Relaxed structures from a DFT study of an adlayer of MeCp on Ir(111)

They can include metastable forms and reference structures, such as a clean host or a free molecule. Learned potentials proposed many of the starting structures, and made any amorphous part.

A slab (C24H28Ir96), relaxed in rev-vdW-DF2 with the first 64 atoms held:
148
Lattice="10.9144 0 0 -5.4572 9.4522 0 0 0 30" pbc="T T F"
Ir 1.364 0.788 6
Ir 4.093 0.788 6
Ir 6.822 0.788 6
Ir 9.55 0.788 6
Ir 0 3.151 6
Ir 2.729 3.151 6
Ir 5.457 3.151 6
Ir 8.186 3.151 6
Ir -1.364 5.514 6
Ir 1.364 5.514 6
Ir 4.093 5.514 6
Ir 6.822 5.514 6
Ir -2.729 7.877 6
Ir 0 7.877 6
Ir 2.729 7.877 6
Ir 5.457 7.877 6
Ir 0 0 8.228
Ir 2.729 0 8.228
Ir 5.457 0 8.228
Ir 8.186 0 8.228
Ir -1.364 2.363 8.228
Ir 1.364 2.363 8.228
Ir 4.093 2.363 8.228
Ir 6.822 2.363 8.228
Ir -2.729 4.726 8.228
Ir 0 4.726 8.228
Ir 2.729 4.726 8.228
Ir 5.457 4.726 8.228
Ir -4.093 7.089 8.228
Ir -1.364 7.089 8.228
Ir 1.364 7.089 8.228
Ir 4.093 7.089 8.228
Ir 0 1.575 10.456
Ir 2.729 1.575 10.456
Ir 5.457 1.575 10.456
Ir 8.186 1.575 10.456
Ir -1.364 3.938 10.456
Ir 1.364 3.938 10.456
Ir 4.093 3.938 10.456
Ir 6.822 3.938 10.456
Ir -2.729 6.301 10.456
Ir 0 6.301 10.456
Ir 2.729 6.301 10.456
Ir 5.457 6.301 10.456
Ir -4.093 8.665 10.456
Ir -1.364 8.665 10.456
Ir 1.364 8.665 10.456
Ir 4.093 8.665 10.456
Ir 1.364 0.788 12.684
Ir 4.093 0.788 12.684
Ir 6.822 0.788 12.684
Ir 9.55 0.788 12.684
Ir 0 3.151 12.684
Ir 2.729 3.151 12.684
Ir 5.457 3.151 12.684
Ir 8.186 3.151 12.684
Ir -1.364 5.514 12.684
Ir 1.364 5.514 12.684
Ir 4.093 5.514 12.684
Ir 6.822 5.514 12.684
Ir -2.729 7.877 12.684
Ir 0 7.877 12.684
Ir 2.729 7.877 12.684
Ir 5.457 7.877 12.684
Ir 0.011 0.009 14.893
Ir 2.73 0.03 14.934
Ir -1.363 2.362 14.911
Ir 1.353 2.36 14.898
Ir 4.093 2.364 14.912
Ir 6.839 2.353 14.888
Ir -2.7 4.716 14.887
Ir 2.728 4.716 14.883
Ir 5.469 4.74 14.916
Ir -4.085 7.089 14.902
Ir -1.349 7.081 14.892
Ir 1.354 7.087 14.922
Ir 4.098 7.09 14.886
Ir 0.001 9.442 14.884
Ir 2.708 9.448 14.933
Ir -0.01 4.731 14.992
Ir 5.487 1.576 17.031
Ir 6.846 3.94 17.033
Ir -2.715 6.268 17.028
Ir 2.779 6.278 17.036
Ir -1.368 8.646 17.05
Ir 4.119 8.627 17.026
Ir 0.019 1.538 17.107
Ir 1.379 3.926 17.05
Ir 4.177 3.933 17.1
Ir -4.08 8.656 17.079
Ir 8.186 1.554 17.221
Ir 5.473 6.333 17.189
Ir 1.387 8.644 17.231
Ir 2.784 1.554 17.305
Ir 0.045 6.244 17.347
Ir -1.368 3.938 17.396
C 2.596 2.967 19.004
C -0.505 1.711 19.148
H 1.603 3.453 19.099
C -0.945 8.428 19.086
C 9.045 1.119 19.176
C 3.807 3.795 19.21
C -0.709 6.976 19.242
C 0.406 9.04 19.165
C 8.059 2.16 19.286
C -0.741 3.172 19.317
C 5.633 6.58 19.342
C 1.396 8.009 19.291
C 0.688 6.701 19.437
H 8.908 0.094 19.509
H 5.995 0.605 19.521
C 8.772 3.456 19.456
H 3.664 4.845 19.463
H 5.845 5.511 19.507
H -3.147 7.329 19.471
C 2.836 1.677 19.616
H 7.073 2.039 19.732
H -1.474 6.331 19.661
H -1.757 8.869 19.662
H 0.231 1.235 19.805
H -0.012 3.797 19.82
C -4.18 7.476 19.762
H 2.355 8.154 19.779
H 2.051 0.976 19.887
C 4.63 3.033 20.142
H 7.389 4.987 20.212
H 3.522 6.574 20.16
C 4.499 7.042 20.158
H 1.98 5.12 20.298
C 4.043 1.832 20.442
C 8.249 4.386 20.52
C 1.149 5.786 20.549
H 5.521 3.431 20.63
C -4.632 8.326 20.744
H -1.893 5.065 20.9
H 0.324 5.18 20.942
C 4.886 8.059 21
H -4.032 9.049 21.301
H 7.931 3.767 21.38
H 1.489 6.42 21.387
H -0.908 9.373 21.411
C 4.41 0.989 21.628
H 9.498 0.39 21.882
C 4.071 8.751 22.046
H 5.335 1.366 22.093
H 3.034 8.385 22.065
H 3.612 1.055 22.389
H 4.5 8.593 23.049

A slab (C24H28Ir96), relaxed in rev-vdW-DF2 with the first 64 atoms held:
148
Lattice="10.9144 0 0 -5.4572 9.4522 0 0 0 30" pbc="T T F"
Ir 1.364 0.788 6
Ir 4.093 0.788 6
Ir 6.822 0.788 6
Ir 9.55 0.788 6
Ir 0 3.151 6
Ir 2.729 3.151 6
Ir 5.457 3.151 6
Ir 8.186 3.151 6
Ir -1.364 5.514 6
Ir 1.364 5.514 6
Ir 4.093 5.514 6
Ir 6.822 5.514 6
Ir -2.729 7.877 6
Ir 0 7.877 6
Ir 2.729 7.877 6
Ir 5.457 7.877 6
Ir 0 0 8.228
Ir 2.729 0 8.228
Ir 5.457 0 8.228
Ir 8.186 0 8.228
Ir -1.364 2.363 8.228
Ir 1.364 2.363 8.228
Ir 4.093 2.363 8.228
Ir 6.822 2.363 8.228
Ir -2.729 4.726 8.228
Ir 0 4.726 8.228
Ir 2.729 4.726 8.228
Ir 5.457 4.726 8.228
Ir -4.093 7.089 8.228
Ir -1.364 7.089 8.228
Ir 1.364 7.089 8.228
Ir 4.093 7.089 8.228
Ir 0 1.575 10.456
Ir 2.729 1.575 10.456
Ir 5.457 1.575 10.456
Ir 8.186 1.575 10.456
Ir -1.364 3.938 10.456
Ir 1.364 3.938 10.456
Ir 4.093 3.938 10.456
Ir 6.822 3.938 10.456
Ir -2.729 6.301 10.456
Ir 0 6.301 10.456
Ir 2.729 6.301 10.456
Ir 5.457 6.301 10.456
Ir -4.093 8.665 10.456
Ir -1.364 8.665 10.456
Ir 1.364 8.665 10.456
Ir 4.093 8.665 10.456
Ir 1.364 0.788 12.684
Ir 4.093 0.788 12.684
Ir 6.822 0.788 12.684
Ir 9.55 0.788 12.684
Ir 0 3.151 12.684
Ir 2.729 3.151 12.684
Ir 5.457 3.151 12.684
Ir 8.186 3.151 12.684
Ir -1.364 5.514 12.684
Ir 1.364 5.514 12.684
Ir 4.093 5.514 12.684
Ir 6.822 5.514 12.684
Ir -2.729 7.877 12.684
Ir 0 7.877 12.684
Ir 2.729 7.877 12.684
Ir 5.457 7.877 12.684
Ir 0.024 0.018 14.91
Ir -1.365 2.379 14.902
Ir 1.374 2.365 14.898
Ir 4.085 2.355 14.916
Ir 6.832 2.357 14.883
Ir -2.683 4.742 14.94
Ir 2.728 4.713 14.883
Ir 5.479 4.724 14.878
Ir -4.079 7.094 14.919
Ir -1.351 7.073 14.932
Ir 1.355 7.089 14.917
Ir 4.099 7.08 14.876
Ir -2.718 9.446 14.917
Ir -0.005 9.427 14.887
Ir 2.728 9.443 14.908
Ir 0.003 4.746 14.987
Ir 5.476 1.587 17.039
Ir 6.834 3.906 17.035
Ir 2.772 6.285 17.023
Ir 4.137 8.633 17.03
Ir 0.015 1.556 17.062
Ir 8.169 1.572 17.096
Ir 1.456 3.893 17.113
Ir 4.147 3.924 17.115
Ir 5.432 6.261 17.104
Ir -1.325 8.649 17.076
Ir 2.775 1.529 17.189
Ir -2.776 6.317 17.155
Ir -4.108 8.69 17.165
Ir 1.436 8.668 17.199
Ir -1.367 3.952 17.267
Ir 0.095 6.264 17.396
C -1.069 2.494 18.951
H -0.054 2.028 19.069
C 2.176 3.448 19.055
C -3.607 6.761 19.079
C -0.758 8.504 19.097
C 0.581 9.145 19.141
C 8.633 1.682 19.205
C 3.543 4.07 19.184
C 5.96 6.107 19.186
C 2.48 1.992 19.34
C -0.492 7.057 19.302
C 1.598 8.134 19.269
C -3.94 8.22 19.286
H 6.157 0.734 19.442
H 5.953 5.045 19.443
H 3.582 5.146 19.363
H 8.793 0.637 19.482
C -1.29 3.806 19.532
C 0.91 6.832 19.499
H 1.649 1.359 19.661
H 1.416 3.851 19.745
H 2.587 8.301 19.699
H -3.158 8.872 19.665
H -1.526 8.955 19.717
H -0.475 4.469 19.797
H -2.878 6.366 19.798
H -1.208 6.432 19.825
C 5.13 7.014 19.982
C 7.833 2.486 20.127
C 4.274 3.224 20.123
C 5.73 8.238 20.084
C 3.626 2.032 20.284
C 8.426 3.696 20.369
H 4.195 6.742 20.473
H -0.138 0.863 20.639
H 6.941 2.126 20.641
H 5.162 3.538 20.674
H 2.387 5.665 20.66
C 1.37 6.064 20.716
H 0.694 5.251 21.004
C 5.34 9.302 21.059
H 7.119 5.174 21.317
H 4.892 0.629 21.395
C 3.889 1.085 21.424
H 3.154 0.27 21.472
C 8.055 4.623 21.493
H 1.351 6.792 21.549
H 4.354 9.098 21.502
H -2.071 5.366 21.685
H -4.84 9.328 21.884
H 3.819 1.637 22.375
H 7.918 4.045 22.42

A slab (C24H28Ir96), relaxed in rev-vdW-DF2 with the first 64 atoms held:
148
Lattice="10.9144 0 0 -5.4572 9.4522 0 0 0 30" pbc="T T F"
Ir 1.364 0.788 6
Ir 4.093 0.788 6
Ir 6.822 0.788 6
Ir 9.55 0.788 6
Ir 0 3.151 6
Ir 2.729 3.151 6
Ir 5.457 3.151 6
Ir 8.186 3.151 6
Ir -1.364 5.514 6
Ir 1.364 5.514 6
Ir 4.093 5.514 6
Ir 6.822 5.514 6
Ir -2.729 7.877 6
Ir 0 7.877 6
Ir 2.729 7.877 6
Ir 5.457 7.877 6
Ir 0 0 8.228
Ir 2.729 0 8.228
Ir 5.457 0 8.228
Ir 8.186 0 8.228
Ir -1.364 2.363 8.228
Ir 1.364 2.363 8.228
Ir 4.093 2.363 8.228
Ir 6.822 2.363 8.228
Ir -2.729 4.726 8.228
Ir 0 4.726 8.228
Ir 2.729 4.726 8.228
Ir 5.457 4.726 8.228
Ir -4.093 7.089 8.228
Ir -1.364 7.089 8.228
Ir 1.364 7.089 8.228
Ir 4.093 7.089 8.228
Ir 0 1.575 10.456
Ir 2.729 1.575 10.456
Ir 5.457 1.575 10.456
Ir 8.186 1.575 10.456
Ir -1.364 3.938 10.456
Ir 1.364 3.938 10.456
Ir 4.093 3.938 10.456
Ir 6.822 3.938 10.456
Ir -2.729 6.301 10.456
Ir 0 6.301 10.456
Ir 2.729 6.301 10.456
Ir 5.457 6.301 10.456
Ir -4.093 8.665 10.456
Ir -1.364 8.665 10.456
Ir 1.364 8.665 10.456
Ir 4.093 8.665 10.456
Ir 1.364 0.788 12.684
Ir 4.093 0.788 12.684
Ir 6.822 0.788 12.684
Ir 9.55 0.788 12.684
Ir 0 3.151 12.684
Ir 2.729 3.151 12.684
Ir 5.457 3.151 12.684
Ir 8.186 3.151 12.684
Ir -1.364 5.514 12.684
Ir 1.364 5.514 12.684
Ir 4.093 5.514 12.684
Ir 6.822 5.514 12.684
Ir -2.729 7.877 12.684
Ir 0 7.877 12.684
Ir 2.729 7.877 12.684
Ir 5.457 7.877 12.684
Ir -0.004 0.007 14.913
Ir 2.743 0.005 14.91
Ir 4.095 2.347 14.909
Ir -1.368 2.372 14.921
Ir 1.356 2.351 14.896
Ir 6.839 2.35 14.888
Ir -2.714 4.748 14.919
Ir -0.009 4.747 14.922
Ir 2.744 4.714 14.879
Ir 5.467 4.715 14.899
Ir -1.362 7.081 14.926
Ir 1.364 7.092 14.914
Ir 4.102 7.094 14.909
Ir 6.816 7.09 14.9
Ir 0.007 9.424 14.896
Ir 2.753 9.431 14.952
Ir 5.486 1.57 17.034
Ir 1.379 3.943 17.006
Ir 6.855 3.876 17.037
Ir 2.744 6.255 17.03
Ir -4.081 8.703 17.038
Ir -0.026 1.612 17.134
Ir 2.732 1.572 17.148
Ir 8.186 1.562 17.139
Ir 4.115 3.866 17.147
Ir 5.43 6.195 17.148
Ir -1.337 8.66 17.096
Ir -1.368 3.976 17.184
Ir -2.755 6.342 17.16
Ir 4.192 8.612 17.222
Ir 1.422 8.659 17.206
Ir 0.057 6.261 17.314
C -0.749 2.031 19.072
C -3.593 6.964 19.102
C -4.297 8.297 19.053
C -0.827 8.37 19.132
C 8.776 1.454 19.208
C 6.243 5.969 19.171
C 4.967 6.615 19.199
C 0.503 9.031 19.181
H 1.662 2.599 19.278
C 3.756 3.406 19.266
C -1.01 3.503 19.307
C -0.52 6.909 19.267
C 1.533 8.036 19.26
C 5.127 8.091 19.281
C 2.719 2.34 19.375
H 3.374 4.428 19.387
C 0.893 6.704 19.393
H 8.711 0.404 19.47
H 6.075 0.614 19.5
H 6.435 4.941 19.47
H -0.154 4.104 19.611
H 4.074 6.141 19.6
H -3.854 9.099 19.646
H -1.197 6.208 19.743
H 2.513 8.202 19.689
H -0.001 1.604 19.769
H -2.786 6.897 19.832
H -1.617 8.793 19.762
H 1.519 4.691 20.037
C 8.065 2.359 20.103
C 4.766 3.041 20.234
C 8.743 3.535 20.232
C 3.122 1.494 20.438
H 5.663 3.613 20.447
C 1.472 5.727 20.389
H 7.176 2.082 20.664
H 2.488 6.025 20.684
C 4.743 8.573 20.691
H 10.358 0.193 20.856
H 2.522 0.698 20.879
C 4.371 1.907 20.949
H -2.724 5.528 20.972
H 3.718 8.325 21.002
C -2.42 4.532 21.319
H 0.859 5.734 21.306
H 5.413 8.036 21.39
H 5.662 0.38 21.786
H -1.504 4.675 21.918
H 7.707 4.171 21.998
C 5.083 1.266 22.101
H 5.782 1.963 22.586
H 4.364 0.925 22.861
